Relaxed structures from a DFT study of these cases:
- the reaction C2H5O* + H* → EtOH at a full inhibitor layer of ethanol (bound by EtOH + OH* → C2H5O* + H2O; 3.4 per nm²) on amorphous WO3 with 4.1 OH per nm² (a model of tungsten's native oxide)
- the reaction C2H5O* → C2H4 + O* + H* at a full inhibitor layer of ethanol (bound by EtOH + OH* → C2H5O* + H2O; 3.4 per nm²) on amorphous WO3 with 4.1 OH per nm² (a model of tungsten's native oxide)
- the reaction C2H5O* → C2H4O + H* at a full inhibitor layer of ethanol (bound by EtOH + OH* → C2H5O* + H2O; 3.4 per nm²) on amorphous WO3 with 4.1 OH per nm² (a model of tungsten's native oxide)

They can include metastable forms and reference structures, such as a clean host or a free molecule. Learned potentials proposed many of the starting structures, and made any amorphous part.

A slab (C10H26O75W24), relaxed in r2SCAN+rVV10 with the first 41 atoms held:
135
Lattice="13 0 0 -6.5 11.2583 0 0 0 30" pbc="T T F"
O 9.265 6.312 6
O 4.03 7.802 6.834
O 5.083 1.396 6.901
O 6.802 7.093 6.995
W 8.525 6.497 7.505
O 9.619 2.319 7.848
W 5.19 7.299 7.954
O -4.59 11.031 8.09
O 8.461 4.839 8.161
O -3.351 7.589 8.39
W 5.209 1.922 8.495
O -0.436 8.037 8.541
O 4.078 3.421 8.591
O 6.772 2.964 8.651
O 0 2.267 8.779
O 4.562 5.848 8.786
O 1.914 5.646 9.039
W 8.707 3.062 9.056
O 5.324 8.605 9.173
O 6.236 0.538 9.312
O -2.498 9.727 9.434
O 3.776 1.086 9.534
O 7.17 6.813 9.628
W -1.751 8.041 9.59
W 3.143 4.679 9.686
W -3.952 10.958 9.659
O -5.116 9.355 10.006
O -2.032 6.262 10.066
O 8.383 1.628 10.191
O 9.856 3.882 10.182
O 2.038 3.284 10.321
W 0.402 2.379 10.408
O 1.269 0.734 10.642
W 6.707 8.163 10.662
O -0.513 4.042 10.75
W 7.045 0.512 11.014
O 11.819 1.503 11.228
O 2.555 7.682 11.188
O 1.342 10.29 11.179
O 3.686 5.254 11.291
O -0.996 8.367 11.286
O 5.692 9.827 11.312
W -1.933 4.942 11.447
O 5.274 7.293 11.633
O 5.363 0.161 11.731
O -3.504 10.381 11.773
O 9.248 5.746 11.975
O 7.756 7.896 12.193
W 5.126 11.23 12.214
W 3.582 7.039 12.364
O 7.222 1.648 12.521
O -0.995 6.098 12.461
O 3.211 1.68 12.606
O 3.473 10.964 12.689
O 10.602 3.751 12.789
W 3.878 0.153 12.929
O 0.602 2.794 12.878
W -0.7 8.136 13.185
W 8.758 6.784 13.34
O 1.035 8.679 13.268
O -2.708 7.674 13.415
O 2.293 6.033 13.465
O 3.603 8.421 13.581
O -1.355 9.664 13.676
O 6.113 11.217 13.674
O 7.18 5.883 13.917
O 4.58 5.791 13.993
O 5.263 0.914 14.215
O 6.105 3.479 14.342
W 6.786 1.858 14.37
O 8.62 2.798 14.443
W 2.34 9.735 14.396
O 1.413 11.251 14.381
O -3.723 10.875 14.504
W 0.688 3.217 14.557
O 9.581 5.411 14.568
O 10.929 1.756 14.73
O 2.575 3.478 14.712
W 10.135 3.669 14.697
O -0.928 4.055 14.805
O -0.536 7.295 14.896
O 8.222 8.141 14.873
W 3.043 5.288 15.042
W 6.064 5.434 15.329
O 3.938 10.415 15.313
H 0.457 5.772 15.398
O 0.422 1.752 15.526
O 1.083 5.031 15.569
W -4.656 9.767 15.596
W 11.728 0.421 15.659
O 1.725 9.01 15.802
H -2.218 6.862 15.993
C -1.372 7.553 16.037
H -1.761 8.571 15.956
O 4.44 4.613 16.09
O 6.705 10.399 16.072
O 6.976 1.665 16.204
O 2.951 6.693 16.227
O 5.953 6.922 16.156
O 7.205 4.6 16.526
H -0.461 10.423 16.452
O 10.19 3.646 16.563
H 8.226 0.241 16.983
O -3.762 9.592 17.039
C 7.28 0.736 17.225
O 11.381 0.83 17.276
H -0.927 3.317 17.287
C -0.588 7.399 17.318
H 0.246 8.098 17.337
H -0.192 6.389 17.431
C -0.349 11 17.371
H 9.274 5.957 17.539
H 4.505 8.437 17.481
H 5.21 0.25 17.582
C -1.83 3.863 17.571
H -1.595 4.931 17.577
C 3.12 6.806 17.642
H 7.816 6.936 17.765
H 2.842 8.942 17.836
C 7.498 4.806 17.905
H 3.853 6.041 17.926
C 3.599 8.185 18.03
H 7.425 1.315 18.143
C 8.344 6.044 18.101
H 2.161 6.563 18.11
H 8.01 3.905 18.245
H -1.251 7.606 18.162
H -0.132 10.311 18.189
H 6.546 4.888 18.442
H 10.362 2.366 18.877
C 10.687 3.404 18.926
H 3.829 8.181 19.098
H 8.583 6.168 19.16
H 9.877 4.029 19.298
H -1.484 3.468 19.634

A slab (C8H20O74W24), relaxed in r2SCAN+rVV10 with the first 41 atoms held:
126
Lattice="13 0 0 -6.5 11.2583 0 0 0 30" pbc="T T F"
O 9.265 6.312 6
O 4.03 7.802 6.834
O 5.083 1.396 6.901
O 6.802 7.093 6.995
W 8.525 6.497 7.505
O 9.619 2.319 7.848
W 5.19 7.299 7.954
O -4.59 11.031 8.09
O 8.461 4.839 8.161
O -3.351 7.589 8.39
W 5.209 1.922 8.495
O -0.436 8.037 8.541
O 4.078 3.421 8.591
O 6.772 2.964 8.651
O 0 2.267 8.779
O 4.562 5.848 8.786
O 1.914 5.646 9.039
W 8.707 3.062 9.056
O 5.324 8.605 9.173
O 6.236 0.538 9.312
O -2.498 9.727 9.434
O 3.776 1.086 9.534
O 7.17 6.813 9.628
W -1.751 8.041 9.59
W 3.143 4.679 9.686
W -3.952 10.958 9.659
O -5.116 9.355 10.006
O -2.032 6.262 10.066
O 8.383 1.628 10.191
O 9.856 3.882 10.182
O 2.038 3.284 10.321
W 0.402 2.379 10.408
O 1.269 0.734 10.642
W 6.707 8.163 10.662
O -0.513 4.042 10.75
W 7.045 0.512 11.014
O 11.819 1.503 11.228
O 2.555 7.682 11.188
O 1.342 10.29 11.179
O 3.686 5.254 11.291
O -0.996 8.367 11.286
W -1.968 4.893 11.441
O 5.753 9.856 11.363
O 5.357 0.217 11.692
O 5.256 7.355 11.692
O -3.502 10.394 11.759
O 9.257 5.798 12.043
O 7.803 7.872 12.172
W 11.773 0.008 12.305
W 3.539 7.014 12.382
O 7.301 1.593 12.547
O 3.226 1.712 12.543
O -1.115 6.074 12.485
O 0.63 2.824 12.824
O 10.553 3.713 12.771
W 3.886 0.187 12.904
O 3.654 10.984 12.867
W -1.052 8.08 13.133
O 2.286 5.954 13.37
W 8.651 6.735 13.434
O 3.34 8.445 13.616
O -1.424 9.743 13.57
O 6.3 11.228 13.744
O 7.114 5.911 13.927
O -2.695 7.529 13.885
O 0.439 7.869 13.941
O 4.572 5.884 14.037
O 5.293 0.959 14.165
W 6.854 1.82 14.394
O 6.239 3.468 14.358
O 1.501 11.141 14.403
W 0.781 3.273 14.508
O 2.695 3.43 14.476
O -3.699 10.931 14.492
O 8.738 2.623 14.557
O 9.461 5.296 14.593
W 10.192 3.637 14.727
O -0.908 4.035 14.716
W 2.689 9.858 14.697
O 11.088 1.745 14.776
O 8.05 8.217 14.77
W 2.969 5.228 15.003
W 5.968 5.381 15.409
O 1.163 4.915 15.508
O 4.212 10.467 15.546
O 0.585 1.831 15.576
W -4.579 9.775 15.569
W 12.006 0.591 15.802
O 1.97 9.077 16.021
O 4.414 4.532 16.076
H -0.453 10.257 16.149
O 6.939 1.551 16.221
O 2.861 6.591 16.231
O 5.902 6.863 16.246
O 6.906 10.515 16.261
O 7.213 4.596 16.543
O 10.339 3.7 16.584
O -3.564 9.422 16.888
C -0.537 10.785 17.099
H 8.048 0.116 17.166
C 7.052 0.566 17.233
H -0.712 3.624 17.2
H 9.337 6.118 17.15
H -1.522 11.247 17.158
H -1.473 5.211 17.3
O 11.596 1.07 17.378
C -1.634 4.142 17.475
C 2.344 6.723 17.55
H 1.383 7.233 17.463
H 7.887 7.049 17.559
C 8.501 6.197 17.846
C 7.687 4.923 17.852
H -0.448 10.055 17.906
H 2.176 5.717 17.951
H 3.486 8.49 17.981
H 6.985 1.097 18.187
H 8.276 4.066 18.179
C 3.32 7.5 18.404
H 6.813 5.02 18.504
H 4.278 6.983 18.461
H 8.895 6.39 18.846
C -1.991 3.845 18.91
H 10.79 2.785 19.032
H 10.158 4.435 19.247
H 2.914 7.609 19.411
H -1.137 4.094 19.543

A slab (C8H22O74W24, net moment 2 μB), relaxed in r2SCAN+rVV10 with the first 41 atoms held:
128
Lattice="13 0 0 -6.5 11.2583 0 0 0 30" pbc="T T F"
O 9.265 6.312 6
O 4.03 7.802 6.834
O 5.083 1.396 6.901
O 6.802 7.093 6.995
W 8.525 6.497 7.505
O 9.619 2.319 7.848
W 5.19 7.299 7.954
O -4.59 11.031 8.09
O 8.461 4.839 8.161
O -3.351 7.589 8.39
W 5.209 1.922 8.495
O -0.436 8.037 8.541
O 4.078 3.421 8.591
O 6.772 2.964 8.651
O 0 2.267 8.779
O 4.562 5.848 8.786
O 1.914 5.646 9.039
W 8.707 3.062 9.056
O 5.324 8.605 9.173
O 6.236 0.538 9.312
O -2.498 9.727 9.434
O 3.776 1.086 9.534
O 7.17 6.813 9.628
W -1.751 8.041 9.59
W 3.143 4.679 9.686
W -3.952 10.958 9.659
O -5.116 9.355 10.006
O -2.032 6.262 10.066
O 8.383 1.628 10.191
O 9.856 3.882 10.182
O 2.038 3.284 10.321
W 0.402 2.379 10.408
O 1.269 0.734 10.642
W 6.707 8.163 10.662
O -0.513 4.042 10.75
W 7.045 0.512 11.014
O 11.819 1.503 11.228
O 2.555 7.682 11.188
O 1.342 10.29 11.179
O 3.686 5.254 11.291
O -0.996 8.367 11.286
O 5.695 9.84 11.339
W -1.924 4.944 11.435
O 5.267 7.308 11.647
O 5.453 0.195 11.876
O -3.46 10.469 11.87
O 9.235 5.748 11.99
O 7.735 7.906 12.213
W 5.107 11.247 12.214
W 3.579 6.982 12.332
O 7.151 1.993 12.369
O -0.99 6.094 12.473
O 3.436 10.961 12.707
O 10.533 3.765 12.841
O 3.406 1.687 12.909
O 0.662 2.845 12.906
W 3.964 0.088 13.08
W -0.689 8.128 13.178
O 1.015 8.73 13.232
W 8.759 6.803 13.34
O -2.719 7.707 13.386
O 2.29 6.02 13.486
O 3.58 8.347 13.631
O 12.591 0.046 13.668
O -1.342 9.667 13.722
O 4.583 5.811 14.041
O 7.193 5.886 13.982
W 6.887 2.012 14.137
W 2.43 9.704 14.331
O 5.586 0.856 14.437
O 6.033 3.508 14.449
O 8.23 0.462 14.545
W 0.714 3.275 14.581
O 9.606 5.472 14.599
H 9.081 0.929 14.662
O 8.52 2.935 14.73
W 10.173 3.739 14.739
O -3.596 10.85 14.677
O 10.833 1.803 14.794
O 2.585 3.533 14.826
O -0.915 4.107 14.779
O -0.539 7.316 14.908
O 8.239 8.158 14.894
W 3.025 5.363 15.099
O 3.981 10.47 15.313
W 6.05 5.528 15.396
H 0.439 5.835 15.427
O 0.385 1.811 15.533
O 1.065 5.095 15.613
W 11.749 0.455 15.695
O 1.633 9.228 15.741
W -4.628 9.743 15.689
H -1.759 8.658 15.882
H -2.221 6.952 16.035
C -1.376 7.647 16.034
O 6.737 10.442 16.063
O 4.414 4.754 16.194
O 2.899 6.827 16.216
O 5.975 7.042 16.172
O 10.316 3.797 16.598
O 7.148 4.663 16.62
O -3.836 9.49 17.178
O 11.416 0.83 17.322
H -0.827 3.33 17.312
C -0.601 7.589 17.328
H 0.192 8.335 17.333
H 4.501 8.569 17.442
H 9.278 6.002 17.543
H -0.153 6.606 17.487
C -1.686 3.943 17.596
H -1.375 4.991 17.601
C 3.064 6.986 17.63
H 2.844 9.136 17.73
H 7.851 7.025 17.777
H 3.776 6.215 17.947
C 7.485 4.908 17.988
C 3.572 8.366 17.974
C 8.364 6.13 18.123
H 2.096 6.784 18.099
H -1.289 7.79 18.152
H 7.988 4.008 18.344
H 6.55 5.027 18.545
H 10.428 2.496 18.91
C 10.797 3.52 18.951
H 3.772 8.399 19.047
H 8.631 6.279 19.172
H 10.009 4.184 19.301
H -1.382 3.557 19.67

A slab (C8H22O75W24), relaxed in r2SCAN+rVV10 with the first 41 atoms held:
129
Lattice="13 0 0 -6.5 11.2583 0 0 0 30" pbc="T T F"
O 9.265 6.312 6
O 4.03 7.802 6.834
O 5.083 1.396 6.901
O 6.802 7.093 6.995
W 8.525 6.497 7.505
O 9.619 2.319 7.848
W 5.19 7.299 7.954
O -4.59 11.031 8.09
O 8.461 4.839 8.161
O -3.351 7.589 8.39
W 5.209 1.922 8.495
O -0.436 8.037 8.541
O 4.078 3.421 8.591
O 6.772 2.964 8.651
O 0 2.267 8.779
O 4.562 5.848 8.786
O 1.914 5.646 9.039
W 8.707 3.062 9.056
O 5.324 8.605 9.173
O 6.236 0.538 9.312
O -2.498 9.727 9.434
O 3.776 1.086 9.534
O 7.17 6.813 9.628
W -1.751 8.041 9.59
W 3.143 4.679 9.686
W -3.952 10.958 9.659
O -5.116 9.355 10.006
O -2.032 6.262 10.066
O 8.383 1.628 10.191
O 9.856 3.882 10.182
O 2.038 3.284 10.321
W 0.402 2.379 10.408
O 1.269 0.734 10.642
W 6.707 8.163 10.662
O -0.513 4.042 10.75
W 7.045 0.512 11.014
O 11.819 1.503 11.228
O 2.555 7.682 11.188
O 1.342 10.29 11.179
O 3.686 5.254 11.291
O -0.996 8.367 11.286
O 5.691 9.827 11.318
W -1.931 4.943 11.458
O 5.281 7.29 11.632
O 5.365 0.185 11.743
O -3.501 10.397 11.776
O 9.252 5.752 11.983
O 7.76 7.905 12.196
W 5.119 11.232 12.217
W 3.575 7.03 12.363
O 7.261 1.619 12.545
O -0.994 6.107 12.464
O 3.222 1.686 12.652
O 3.466 10.97 12.697
O 10.61 3.766 12.807
W 3.878 0.147 12.944
O 0.609 2.812 12.905
W -0.694 8.151 13.183
W 8.758 6.795 13.344
O 1.036 8.695 13.282
O 2.315 6.018 13.415
O -2.712 7.692 13.41
O 3.606 8.421 13.59
O -1.349 9.684 13.676
O 6.103 11.232 13.675
O 7.163 5.882 13.898
O 4.601 5.816 14.006
O 5.294 0.93 14.234
W 6.859 1.777 14.391
O 6.173 3.468 14.365
W 2.384 9.721 14.422
O 1.422 11.25 14.428
O 8.627 2.798 14.453
O -3.713 10.862 14.513
W 0.687 3.199 14.592
O 9.572 5.427 14.578
W 10.139 3.689 14.732
O 10.895 1.751 14.775
O 2.512 3.416 14.886
O -0.965 4.016 14.876
O -0.543 7.297 14.883
O 8.213 8.125 14.889
W 3.022 5.321 15.066
W 6.041 5.235 15.225
H 0.406 5.831 15.213
O 3.962 10.402 15.312
O 1.029 5.087 15.399
O 0.383 1.722 15.563
W -4.656 9.755 15.606
W 11.738 0.439 15.688
O 1.787 8.979 15.822
O 4.49 4.52 16.038
H -2.21 6.891 16.012
H -1.697 8.585 16.004
C -1.341 7.554 16.055
O 6.704 10.38 16.074
O 7.023 1.634 16.229
O 2.948 6.604 16.197
O 5.82 6.875 16.154
H 4.935 7.269 16.23
O 7.238 4.768 16.534
O 10.13 3.664 16.598
H -0.346 10.388 16.565
H 8.318 0.281 17.05
O -3.766 9.58 17.05
C 7.358 0.752 17.285
O 11.362 0.807 17.307
H -1 3.302 17.341
C -0.526 7.337 17.308
H 0.329 8.009 17.332
H -0.149 6.316 17.374
C -0.239 10.987 17.47
C -1.901 3.854 17.624
H 9.334 6.02 17.579
H 5.308 0.212 17.688
H -1.651 4.918 17.652
H 7.925 7.085 17.712
C 7.476 4.993 17.918
C 8.391 6.182 18.101
H 7.493 1.368 18.179
H -1.163 7.531 18.174
H 7.913 4.072 18.307
H 0.016 10.32 18.295
H 6.505 5.158 18.394
H 10.253 2.344 18.89
C 10.59 3.376 18.962
H 8.597 6.329 19.163
H 9.783 4.006 19.334
H -1.593 3.416 19.684
